Relaxed structures: P3121 BaZnO2(0001) on R-3 CaPtF6(01-12)

2 cells of BaZnO2(0001) on 2 of CaPtF6(01-12), with [11-20] along [01-1-1]; the film is strained by −0.2% and −1.5% in the plane and +1.0% along its normal. The learned potential PET-MAD placed the film on the substrate, for up to three pairs of terminations. DFT then relaxed up to 6 Å on each side of the interface, with the rest of the substrate held and the rest of the film rigid, and the same atoms of each slab alone.

The interface (18 Ba, 10 Ca, 60 F, 36 O, 10 Pt and 18 Zn atoms), relaxed in r2SCAN+rVV10:
152
Lattice="0 5.7775 0 -10.1351 0 0 0 0 51.84" pbc="T T F"
F -6.671 0.218 6.809
F -1.604 0.218 6.809
F -8.251 3.914 7.826
F -3.183 3.914 7.826
F -9.07 0.809 7.878
F -4.002 0.809 7.878
Pt -7.51 5.602 8.473
Pt -2.443 5.602 8.473
Ca -9.995 2.684 8.601
Ca -4.927 2.684 8.601
F -6.787 1.51 9.116
F -1.72 1.51 9.116
F -5.953 4.605 9.055
F -0.885 4.605 9.055
F -8.353 5.184 10.212
F -3.285 5.184 10.212
F -9.25 2.327 10.635
F -4.182 2.327 10.635
F -5.777 0.303 11.708
F -0.709 0.303 11.708
F -6.614 2.965 11.668
F -1.546 2.965 11.668
Pt -5.067 1.999 12.334
Pt 0 1.999 12.334
Ca -7.601 4.888 12.334
Ca -2.534 4.888 12.334
F -8.571 1.044 12.993
F -3.504 1.044 12.993
F -9.427 3.704 12.953
F -4.359 3.704 12.953
F -5.923 1.666 14.051
F -0.856 1.666 14.051
F -6.746 4.555 14.401
F -1.678 4.555 14.401
F -8.31 2.516 15.5
F -3.242 2.516 15.5
F -9.165 5.176 15.459
F -4.098 5.176 15.459
Ca -5.067 1.333 16.118
Ca 0 1.333 16.118
Pt -7.601 4.221 16.118
Pt -2.534 4.221 16.118
F -6.893 0.149 16.737
F -1.825 0.149 16.737
F -6.037 3.267 16.778
F -0.97 3.267 16.778
F -8.457 3.888 17.835
F -3.389 3.888 17.835
F -9.279 1 18.185
F -4.212 1 18.185
F -6.631 1.621 19.243
F -1.564 1.621 19.243
F -5.776 4.739 19.284
F -0.708 4.739 19.284
Ca -2.541 3.553 19.832
Pt -5.064 0.659 19.907
Pt 0 0.668 19.901
Ca -7.604 3.558 19.879
F -9.441 2.371 20.511
F -4.344 2.358 20.495
F -8.571 5.499 20.542
F -3.493 5.481 20.511
F -0.821 0.382 21.633
F -5.829 0.315 21.658
F -1.786 3.433 21.926
F -7.048 3.03 21.971
F -3.19 1.149 22.839
F -4.412 3.744 22.795
F -9.348 4.048 23.155
F -8.654 1.318 23.497
Pt -2.809 2.915 23.483
Pt -7.806 3.046 23.744
Ca -0.371 0.077 23.872
Ca -4.888 5.772 23.895
F -6.973 4.773 24.055
F -2.425 4.766 24.081
F -6.259 1.984 24.304
F -1.202 2.178 24.323
F -3.745 2.3 25.08
F -8.557 3.099 25.548
O -4.785 5.231 26.039
O -0.17 5.542 26.105
Ba -7.533 0.648 26.314
Ba -2.418 4.099 26.639
Zn -5.562 3.999 27.284
Zn -0.519 0.986 27.432
O -6.444 2.407 27.666
O -1.872 2.018 28.11
Ba -4.452 1.024 28.442
O -6.749 5.153 28.358
Ba -8.913 3.733 28.494
O -9.168 1.129 28.699
O -3.888 4.135 28.748
Zn -7.554 0.59 29.645
Zn -2.443 3.266 29.667
O -0.845 4.02 30.383
O -6.083 1.255 30.639
Ba -5.747 3.85 30.685
Ba -0.694 0.871 30.779
O -3.07 1.97 31.012
O -8.191 4.891 30.952
Zn -4.535 1.092 31.873
Zn -9.602 3.98 31.873
O -9.62 2.287 32.736
O -4.552 5.176 32.736
Ba -7.499 0.802 32.99
Ba -2.431 3.69 32.99
O -5.334 2.302 33.266
O -0.267 5.191 33.266
Zn -0.336 1.113 34.13
Zn -5.403 4.002 34.13
O -1.801 2.011 34.968
O -6.868 4.9 34.968
Ba -4.206 0.924 35.262
Ba -9.273 3.813 35.262
O -9.038 1.209 35.549
O -3.97 4.098 35.549
Zn -7.521 0.405 36.381
Zn -2.454 3.294 36.381
O -6.014 1.171 37.259
O -0.946 4.06 37.259
Ba -0.702 0.897 37.519
Ba -5.769 3.786 37.519
O -3.084 1.956 37.764
O -8.152 4.845 37.764
Zn -4.535 1.092 38.64
Zn -9.602 3.98 38.64
O -9.62 2.287 39.503
O -4.552 5.176 39.503
Ba -7.499 0.802 39.757
Ba -2.431 3.69 39.757
O -5.334 2.302 40.033
O -0.267 5.191 40.033
Zn -0.305 1.112 40.952
Zn -5.375 3.956 40.959
Ba -4.069 0.885 41.831
O -6.761 4.856 41.811
O -1.705 2.058 41.89
Ba -9.101 3.859 41.862
O -8.877 1.103 42.143
O -3.904 4.071 42.357
Zn -2.332 3.519 43.268
Zn -7.648 1.174 43.652
O -0.793 4.488 43.862
O -5.684 1.194 43.987
Ba -0.433 1.27 44.331
Ba -6.144 4.289 44.263
O -8.28 2.866 44.354
Zn -4.243 1.746 44.823
Zn -9.337 4.297 44.871
O -2.666 2.429 44.963
O -8.214 5.738 45.06

The strained slab of P3121 BaZnO2(0001) alone (18 Ba, 36 O and 18 Zn atoms), relaxed in r2SCAN+rVV10:
72
Lattice="0 5.7775 0 -10.1351 0 0 0 0 32" pbc="T T F"
Ba -7.161 0.442 6.533
O -4.772 5.246 6.564
Ba -2.537 4.009 6.753
O -0.269 5.068 7.056
O -6.269 2.285 7.631
Zn -5.489 3.961 7.819
Zn -0.528 0.825 8.015
O -1.841 2.082 8.408
O -6.83 5.063 8.752
Ba -4.391 0.978 8.879
Ba -9.104 3.747 8.972
O -3.889 4.091 9.121
O -9.208 1.172 9.281
Zn -2.411 3.262 10.004
Zn -7.572 0.531 10.066
O -0.904 4.031 10.888
O -6.07 1.25 11.009
Ba -5.742 3.847 11.151
Ba -0.728 0.884 11.29
O -3.097 1.991 11.407
O -8.161 4.882 11.444
Zn -4.539 1.103 12.308
Zn -9.607 3.991 12.308
O -9.624 2.298 13.17
O -4.557 5.187 13.17
Ba -7.503 0.813 13.424
Ba -2.436 3.701 13.424
O -5.339 2.313 13.7
O -0.271 5.202 13.7
Zn -0.34 1.124 14.564
Zn -5.408 4.013 14.564
O -1.805 2.022 15.402
O -6.873 4.911 15.402
Ba -4.21 0.935 15.696
Ba -9.278 3.824 15.696
O -9.042 1.22 15.983
O -3.974 4.109 15.983
Zn -7.526 0.416 16.816
Zn -2.458 3.305 16.816
O -6.018 1.182 17.694
O -0.951 4.071 17.694
Ba -0.706 0.908 17.953
Ba -5.774 3.797 17.953
O -3.089 1.967 18.198
O -8.156 4.856 18.198
Zn -4.539 1.103 19.074
Zn -9.607 3.991 19.074
O -9.624 2.298 19.937
O -4.557 5.187 19.937
Ba -7.503 0.813 20.191
Ba -2.436 3.701 20.191
O -5.339 2.313 20.467
O -0.271 5.202 20.467
Zn -0.31 1.123 21.386
Zn -5.379 3.967 21.393
O -6.765 4.867 22.245
Ba -4.074 0.896 22.266
O -1.71 2.069 22.324
Ba -9.106 3.871 22.296
O -8.882 1.114 22.577
O -3.909 4.082 22.791
Zn -2.336 3.53 23.702
Zn -7.653 1.185 24.086
O -0.797 4.5 24.297
O -5.688 1.205 24.421
Ba -6.148 4.3 24.697
Ba -0.437 1.282 24.766
O -8.284 2.877 24.788
Zn -4.248 1.757 25.257
Zn -9.342 4.308 25.305
O -2.67 2.44 25.398
O -8.218 5.749 25.494

The interface (18 Ba, 10 Ca, 60 F, 36 O, 10 Pt and 18 Zn atoms), relaxed in r2SCAN+rVV10:
152
Lattice="0 5.7775 0 -10.1351 0 0 0 0 51.84" pbc="T T F"
F -6.671 0.218 6.649
F -1.604 0.218 6.649
F -9.07 0.809 7.717
F -4.002 0.809 7.717
F -8.251 3.914 7.666
F -3.183 3.914 7.666
Pt -7.51 5.602 8.313
Pt -2.443 5.602 8.313
Ca -9.995 2.684 8.441
Ca -4.927 2.684 8.441
F -5.953 4.605 8.895
F -0.885 4.605 8.895
F -6.787 1.51 8.956
F -1.72 1.51 8.956
F -8.353 5.184 10.052
F -3.285 5.184 10.052
F -9.25 2.327 10.475
F -4.182 2.327 10.475
F -5.777 0.303 11.547
F -0.709 0.303 11.547
F -6.614 2.965 11.507
F -1.546 2.965 11.507
Pt -5.067 1.999 12.174
Pt 0 1.999 12.174
Ca -7.601 4.888 12.174
Ca -2.534 4.888 12.174
F -8.571 1.044 12.833
F -3.504 1.044 12.833
F -9.427 3.704 12.792
F -4.359 3.704 12.792
F -5.923 1.666 13.891
F -0.856 1.666 13.891
F -6.746 4.555 14.241
F -1.678 4.555 14.241
F -8.31 2.516 15.339
F -3.242 2.516 15.339
F -9.165 5.176 15.299
F -4.098 5.176 15.299
Ca -5.067 1.333 15.958
Ca 0 1.333 15.958
Pt -7.601 4.221 15.958
Pt -2.534 4.221 15.958
F -6.893 0.149 16.576
F -1.825 0.149 16.576
F -6.037 3.267 16.617
F -0.97 3.267 16.617
F -8.457 3.888 17.675
F -3.389 3.888 17.675
F -9.279 1 18.025
F -4.212 1 18.025
F -6.631 1.621 19.083
F -1.564 1.621 19.083
F -5.776 4.739 19.123
F -0.708 4.739 19.123
Pt -5.065 0.664 19.74
Pt 0 0.661 19.734
Ca -7.608 3.553 19.679
Ca -2.528 3.554 19.727
F -9.439 2.377 20.31
F -4.343 2.357 20.35
F -8.557 5.485 20.32
F -3.502 5.487 20.377
F -0.816 0.314 21.469
F -5.883 0.361 21.476
F -6.699 3.379 21.724
F -1.859 3.056 21.864
F -8.366 1.173 22.539
F -9.291 3.889 22.585
F -4.236 3.898 22.84
F -3.539 1.175 23.083
Pt -7.787 2.868 23.247
Pt -2.76 2.878 23.554
Ca -10.093 0.076 23.664
Ca -5.338 5.67 23.662
F -6.32 1.89 24.093
F -7.248 4.562 24.076
F -1.964 4.573 24.14
F -1.315 1.852 24.335
F -8.853 2.336 24.759
F -3.649 2.72 25.304
O -9.593 5.455 25.736
O -5.096 5.693 26.011
Zn -3.573 0.823 26.245
Zn -8.626 3.972 26.207
Ba -7.574 1.05 26.877
Ba -1.746 3.994 26.93
O -9.756 2.753 27.14
O -7.067 3.637 27.262
O -2.196 0.866 27.407
Zn -5.476 4.474 27.835
Zn -0.501 1.408 28.153
O -3.938 3.851 28.803
O -9.186 0.64 29.118
Ba -8.817 3.879 29.343
O -6.17 0.02 29.357
Ba -3.842 1.154 29.417
O -1.142 2.814 29.548
Zn -7.606 0.849 30.337
Zn -2.538 3.823 30.297
O -7.628 2.574 31.239
O -2.561 5.463 31.239
Ba -0.44 1.171 31.493
Ba -5.507 4.059 31.493
O -3.343 2.559 31.769
O -8.41 5.448 31.769
Zn -3.412 0.859 32.633
Zn -8.479 3.748 32.633
O -9.944 2.85 33.47
O -4.877 5.739 33.47
Ba -7.282 1.048 33.765
Ba -2.214 3.937 33.765
O -1.978 0.763 34.051
O -7.046 3.652 34.051
Zn -0.462 1.568 34.884
Zn -5.53 4.456 34.884
O -9.09 0.801 35.762
O -4.022 3.69 35.762
Ba -3.777 1.075 36.022
Ba -8.845 3.964 36.022
O -6.16 0.016 36.266
O -1.093 2.905 36.266
Zn -7.611 0.881 37.143
Zn -2.543 3.77 37.143
O -7.628 2.574 38.006
O -2.561 5.463 38.006
Ba -0.44 1.171 38.26
Ba -5.507 4.059 38.26
O -3.343 2.559 38.535
O -8.41 5.448 38.535
Zn -3.412 0.859 39.4
Zn -8.479 3.748 39.4
O -9.927 2.869 40.247
O -4.842 5.747 40.292
Ba -7.195 1.092 40.413
Ba -2.202 3.901 40.558
O -1.877 0.723 40.7
O -7.042 3.717 40.818
Zn -0.373 1.448 41.632
Zn -5.54 4.483 41.709
O -8.877 0.784 42.405
O -4.056 3.657 42.58
Ba -3.558 0.989 42.835
Ba -8.98 3.997 42.752
O -1.116 2.681 42.962
O -6.109 5.662 43.29
Zn -7.421 1.146 43.657
Zn -2.471 3.775 43.885
O -1.702 5.451 44.108
O -7.637 2.679 44.619
Ba -5.419 3.746 44.973
O -3.174 2.499 45.144
Ba -0.822 1.517 45.212

The strained slab of P3121 BaZnO2(0001) alone (18 Ba, 36 O and 18 Zn atoms), relaxed in r2SCAN+rVV10:
72
Lattice="0 5.7775 0 -10.1351 0 0 0 0 33.6" pbc="T T F"
O -9.874 1.98 7.298
O -5.28 5.285 7.375
Zn -3.717 0.222 7.533
Zn -8.77 3.436 7.477
Ba -7.517 0.69 8.04
O -9.82 4.858 8.028
Ba -1.828 3.446 8.107
O -2.287 0.778 8.385
O -7.174 3.255 8.487
Zn -0.315 0.779 8.722
Zn -5.623 4.2 9.09
O -4.048 3.659 10.004
O -9.207 0.852 10.222
Ba -3.881 1.069 10.539
O -1.208 2.857 10.532
Ba -8.987 3.863 10.505
O -6.247 5.676 10.462
Zn -7.642 0.84 11.418
Zn -2.574 3.778 11.411
O -7.668 2.546 12.328
O -2.601 5.435 12.328
Ba -0.48 1.142 12.582
Ba -5.547 4.031 12.582
O -3.383 2.531 12.858
O -8.45 5.419 12.858
Zn -3.452 0.831 13.722
Zn -8.519 3.72 13.722
O -9.985 2.822 14.559
O -4.917 5.711 14.559
Ba -7.322 1.02 14.854
Ba -2.254 3.909 14.854
O -2.019 0.735 15.141
O -7.086 3.623 15.141
Zn -0.502 1.539 15.973
Zn -5.57 4.428 15.973
O -9.13 0.773 16.851
O -4.062 3.662 16.851
Ba -3.818 1.047 17.111
Ba -8.885 3.935 17.111
O -1.133 2.877 17.355
O -6.201 5.765 17.355
Zn -7.651 0.852 18.232
Zn -2.583 3.741 18.232
O -7.668 2.546 19.095
O -2.601 5.435 19.095
Ba -0.48 1.142 19.349
Ba -5.547 4.031 19.349
O -3.383 2.531 19.625
O -8.45 5.419 19.625
Zn -3.452 0.831 20.489
Zn -8.519 3.72 20.489
O -9.967 2.84 21.337
O -4.882 5.718 21.381
Ba -7.235 1.063 21.503
Ba -2.243 3.873 21.648
O -1.917 0.695 21.79
O -7.082 3.689 21.908
Zn -0.414 1.419 22.722
Zn -5.58 4.455 22.798
O -8.917 0.756 23.494
O -4.096 3.629 23.669
Ba -9.02 3.969 23.841
Ba -3.599 0.961 23.924
O -1.156 2.653 24.051
O -6.149 5.634 24.379
Zn -7.461 1.118 24.746
Zn -2.511 3.746 24.974
O -1.742 5.423 25.197
O -7.678 2.651 25.709
Ba -5.459 3.717 26.062
O -3.214 2.471 26.233
Ba -0.862 1.488 26.302

The interface (18 Ba, 10 Ca, 60 F, 36 O, 10 Pt and 18 Zn atoms), relaxed in r2SCAN+rVV10:
152
Lattice="0 5.7775 0 -10.1351 0 0 0 0 53.76" pbc="T T F"
F -6.671 0.218 7.129
F -1.604 0.218 7.129
F -8.251 3.914 8.146
F -3.183 3.914 8.146
F -9.07 0.809 8.198
F -4.002 0.809 8.198
Pt -7.51 5.602 8.793
Pt -2.443 5.602 8.793
Ca -9.995 2.684 8.921
Ca -4.927 2.684 8.921
F -6.787 1.51 9.436
F -1.72 1.51 9.436
F -5.953 4.605 9.375
F -0.885 4.605 9.375
F -8.353 5.184 10.532
F -3.285 5.184 10.532
F -9.25 2.327 10.955
F -4.182 2.327 10.955
F -5.777 0.303 12.028
F -0.709 0.303 12.028
F -6.614 2.965 11.988
F -1.546 2.965 11.988
Pt -5.067 1.999 12.654
Pt 0 1.999 12.654
Ca -7.601 4.888 12.654
Ca -2.534 4.888 12.654
F -8.571 1.044 13.313
F -3.504 1.044 13.313
F -9.427 3.704 13.273
F -4.359 3.704 13.273
F -5.923 1.666 14.371
F -0.856 1.666 14.371
F -6.746 4.555 14.721
F -1.678 4.555 14.721
F -8.31 2.516 15.819
F -3.242 2.516 15.819
F -9.165 5.176 15.779
F -4.098 5.176 15.779
Ca -5.067 1.333 16.438
Ca 0 1.333 16.438
Pt -7.601 4.221 16.438
Pt -2.534 4.221 16.438
F -6.893 0.149 17.057
F -1.825 0.149 17.057
F -6.037 3.267 17.098
F -0.97 3.267 17.098
F -8.457 3.888 18.155
F -3.389 3.888 18.155
F -9.279 1 18.505
F -4.212 1 18.505
F -6.631 1.621 19.563
F -1.564 1.621 19.563
F -5.776 4.739 19.604
F -0.708 4.739 19.604
Pt -5.066 0.661 20.202
Pt -0.004 0.671 20.209
Ca -7.619 3.559 20.194
Ca -2.486 3.559 20.287
F -9.488 2.401 20.793
F -4.333 2.356 20.795
F -8.573 5.504 20.848
F -3.506 5.48 20.831
F -5.891 0.332 21.929
F -0.876 0.372 21.9
F -7.228 3.175 22.333
F -1.906 3.774 22.667
F -4.574 3.724 23.081
F -3.121 1.133 23.153
F -9.285 1.701 23.634
F -9.138 4.546 23.834
Ca -5.032 0.081 23.986
Pt -3.083 2.895 24.019
Pt -7.971 3.025 24.112
Ca -0.992 5.715 24.152
F -6.796 1.484 24.305
F -6.635 4.361 24.723
F -3.097 4.678 24.885
F -1.581 2.097 24.969
F -4.252 1.983 25.274
F -8.681 2.928 25.921
O -0.53 5.345 26.251
Ba -8.119 0.239 26.388
O -6.155 1.546 27.098
Zn -1.124 0.739 27.47
Zn -6.155 3.219 27.804
O -7.434 4.481 28.36
O -2.211 1.718 28.501
Ba -9.967 3.56 28.468
Ba -4.595 0.511 28.7
O -9.518 0.965 28.691
O -4.675 3.708 28.999
Zn -8.035 0.178 29.648
Zn -3.046 3.06 29.718
O -1.512 3.883 30.534
O -6.549 0.908 30.606
Ba -1.162 0.707 30.847
Ba -6.42 3.549 30.958
O -8.8 4.714 31.065
O -3.581 1.719 31.166
Zn -5.076 0.871 31.98
Zn -0.06 3.766 31.956
O -0.065 2.063 32.841
O -5.132 4.952 32.841
Ba -8.078 0.578 33.095
Ba -3.011 3.467 33.095
O -5.914 2.078 33.371
O -0.847 4.967 33.371
Zn -0.916 0.889 34.235
Zn -5.983 3.778 34.235
O -2.381 1.787 35.072
O -7.448 4.676 35.072
Ba -4.785 0.7 35.367
Ba -9.853 3.589 35.367
O -9.617 0.986 35.653
O -4.55 3.874 35.653
Zn -8.101 0.181 36.486
Zn -3.034 3.07 36.486
O -6.593 0.948 37.364
O -1.526 3.836 37.364
Ba -1.281 0.674 37.624
Ba -6.349 3.562 37.624
O -3.664 1.733 37.868
O -8.732 4.621 37.868
Zn -5.114 0.868 38.745
Zn -0.047 3.757 38.745
O -0.065 2.063 39.608
O -5.132 4.952 39.608
Ba -8.078 0.578 39.861
Ba -3.011 3.467 39.861
O -5.914 2.078 40.137
O -0.847 4.967 40.137
Zn -0.916 0.889 41.002
Zn -5.983 3.778 41.002
O -7.481 4.615 41.804
O -2.295 1.834 41.911
Ba -4.677 0.685 42.023
Ba -9.876 3.594 42.119
O -9.535 0.978 42.387
O -4.54 3.83 42.384
Zn -8.033 0.147 43.266
Zn -3.041 3.119 43.319
O -6.426 0.869 43.989
O -1.616 3.962 44.243
Ba -1.139 0.68 44.375
Ba -6.368 3.476 44.401
O -8.816 4.541 44.499
O -3.704 1.781 44.71
Zn -4.948 0.456 45.188
Zn -9.94 3.478 45.417
O -4.787 4.655 46.039
O -0.593 2.197 46.363
Ba -2.893 3.227 46.617

The strained slab of P3121 BaZnO2(0001) alone (18 Ba, 36 O and 18 Zn atoms), relaxed in r2SCAN+rVV10:
72
Lattice="0 5.7775 0 -10.1351 0 0 0 0 33.6" pbc="T T F"
Ba -8.135 0.414 6.65
O -0.302 5.18 6.916
O -6.244 1.84 7.245
Zn -1.078 0.694 7.869
Zn -6.103 3.431 8.086
O -7.356 4.747 8.558
O -2.223 1.737 8.787
Ba -4.665 0.672 8.896
Ba -9.89 3.659 8.925
O -9.446 1.138 9.051
O -4.628 3.846 9.293
Zn -7.997 0.312 9.967
Zn -3.006 3.136 9.999
O -6.492 1.013 10.906
O -1.511 3.965 10.896
Ba -1.163 0.798 11.172
Ba -6.344 3.654 11.272
O -8.739 4.783 11.362
O -3.56 1.827 11.46
Zn -5.03 0.959 12.281
Zn -0.015 3.863 12.277
O -0.019 2.157 13.152
O -5.087 5.046 13.152
Ba -8.033 0.672 13.406
Ba -2.966 3.561 13.406
O -5.869 2.173 13.681
O -0.801 5.061 13.681
Zn -0.87 0.984 14.546
Zn -5.938 3.872 14.546
O -2.335 1.881 15.383
O -7.403 4.77 15.383
Ba -4.74 0.794 15.678
Ba -9.808 3.683 15.678
O -9.572 1.08 15.964
O -4.505 3.969 15.964
Zn -8.056 0.275 16.797
Zn -2.988 3.164 16.797
O -6.548 1.042 17.675
O -1.481 3.93 17.675
Ba -1.236 0.768 17.935
Ba -6.304 3.657 17.935
O -3.619 1.827 18.179
O -8.687 4.715 18.179
Zn -5.069 0.962 19.056
Zn -0.002 3.851 19.056
O -0.019 2.157 19.918
O -5.087 5.046 19.918
Ba -8.033 0.672 20.172
Ba -2.966 3.561 20.172
O -5.869 2.173 20.448
O -0.801 5.061 20.448
Zn -0.87 0.984 21.312
Zn -5.938 3.872 21.312
O -7.435 4.709 22.115
O -2.25 1.928 22.222
Ba -4.632 0.779 22.334
Ba -9.83 3.689 22.43
O -9.49 1.072 22.698
O -4.495 3.924 22.695
Zn -7.987 0.241 23.576
Zn -2.996 3.213 23.63
O -6.381 0.964 24.3
O -1.571 4.056 24.554
Ba -1.094 0.774 24.686
Ba -6.323 3.57 24.712
O -8.771 4.635 24.81
O -3.658 1.875 25.021
Zn -4.903 0.55 25.498
Zn -9.895 3.572 25.728
O -4.742 4.749 26.35
O -0.548 2.291 26.674
Ba -2.848 3.321 26.928
